Relaxed structures: MgAuIn

The outermost plane of Au on both faces of a (110) film of MgAuIn was replaced by Cu, Ag or Hg. The film has 12 atoms in its cell. They relaxed, at the in-plane lattice that an earlier step gave it.

A (110) film of MgAuIn, about 9 Å thick, relaxed in PBEsol (our DFT code):
12
Lattice="6.4245 0 0 0 4.5428 0 0 0 19.8206" pbc="T T F"
In 6.418 2.271 6.399
Au 4.885 0 6.599
Mg 3.336 2.271 6.693
Au 1.52 2.271 8.701
In 3.153 0 8.814
Mg 6.387 0 8.857
Mg 3.174 2.271 10.964
In 6.365 2.271 11.006
Au 4.732 0 11.12
Mg 0.124 0 13.127
Au 1.673 2.271 13.222
In 3.206 0 13.422

A (110) film of MgAuIn, about 9 Å thick, relaxed in vdW-DF3-opt1 (Quantum ESPRESSO):
12
Lattice="6.4245 0 0 0 4.5428 0 0 0 19.8206" pbc="T T F"
In 0.029 2.271 6.329
Au 4.886 0 6.597
Mg 3.333 2.271 6.675
Au 1.506 2.271 8.692
In 3.145 0 8.817
Mg 6.375 0 8.849
Mg 3.163 2.271 10.971
In 6.357 2.271 11.003
Au 4.718 0 11.129
Mg 0.121 0 13.146
Au 1.674 2.271 13.223
In 3.241 0 13.492

A (110) film of MgAuIn, about 9 Å thick, with Cu for the outermost Au, relaxed in PBEsol (our DFT code):
12
Lattice="6.4245 0 0 0 4.5428 0 0 0 20.0218" pbc="T T F"
In 6.228 2.271 6.697
Cu 4.905 0 6.786
Mg 3.308 2.271 6.788
Au 1.559 2.271 8.806
In 3.257 0 8.851
Mg 0.016 0 8.98
Mg 3.229 2.271 11.042
Au 4.771 0 11.215
In 0.045 2.271 11.171
Mg 0.096 0 13.234
Cu 1.693 2.271 13.236
In 3.016 0 13.325

A (110) film of MgAuIn, about 9 Å thick, with Cu for the outermost Au, relaxed in vdW-DF3-opt1 (Quantum ESPRESSO):
12
Lattice="6.4245 0 0 0 4.5428 0 0 0 20.0218" pbc="T T F"
In 6.246 2.271 6.642
Cu 4.906 0 6.784
Mg 3.309 2.271 6.775
In 3.257 0 8.847
Au 1.549 2.271 8.799
Mg 0.008 0 8.974
Mg 3.22 2.271 11.048
Au 4.761 0 11.223
In 0.044 2.271 11.175
Mg 0.096 0 13.247
Cu 1.694 2.271 13.237
In 3.033 0 13.38

A (110) film of MgAuIn, about 9 Å thick, with Ag for the outermost Au, relaxed in PBEsol (our DFT code):
12
Lattice="6.4245 0 0 0 4.5428 0 0 0 20.0218" pbc="T T F"
Ag 4.88 0 6.596
In 6.398 2.271 6.564
Mg 3.282 2.271 6.779
Au 1.54 2.271 8.826
In 3.189 0 8.882
Mg 6.41 0 8.954
Mg 3.198 2.271 11.068
In 6.401 2.271 11.139
Au 4.752 0 11.196
Mg 0.07 0 13.243
Ag 1.668 2.271 13.426
In 3.186 0 13.458

A (110) film of MgAuIn, about 9 Å thick, with Ag for the outermost Au, relaxed in vdW-DF3-opt1 (Quantum ESPRESSO):
12
Lattice="6.4245 0 0 0 4.5428 0 0 0 20.0218" pbc="T T F"
In 0.013 2.271 6.484
Ag 4.882 0 6.594
Mg 3.272 2.271 6.749
Au 1.526 2.271 8.819
In 3.182 0 8.878
Mg 6.399 0 8.945
Mg 3.186 2.271 11.076
In 6.394 2.271 11.144
Au 4.738 0 11.203
Mg 0.059 0 13.273
Ag 1.67 2.271 13.428
In 3.225 0 13.537

A (110) film of MgAuIn, about 9 Å thick, with Hg for the outermost Au, relaxed in PBEsol (our DFT code):
12
Lattice="6.4245 0 0 0 4.5428 0 0 0 20.0218" pbc="T T F"
Hg 4.875 0 6.427
In 0.148 2.271 6.39
Mg 3.209 2.271 6.687
Au 1.513 2.271 8.842
In 3.143 0 8.875
Mg 6.385 0 8.948
Mg 3.173 2.271 11.074
In 6.356 2.271 11.147
Au 4.726 0 11.18
Mg 6.421 0 13.335
In 3.36 0 13.632
Hg 1.663 2.271 13.595

A (110) film of MgAuIn, about 9 Å thick, with Hg for the outermost Au, relaxed in vdW-DF3-opt1 (Quantum ESPRESSO):
12
Lattice="6.4245 0 0 0 4.5428 0 0 0 20.0218" pbc="T T F"
In 0.202 2.271 6.288
Hg 4.885 0 6.427
Mg 3.21 2.271 6.67
Au 1.485 2.271 8.832
In 3.128 0 8.871
Mg 6.364 0 8.947
Mg 3.151 2.271 11.075
Au 4.697 0 11.19
In 6.34 2.271 11.151
Mg 6.422 0 13.351
Hg 1.673 2.271 13.594
In 3.414 0 13.734
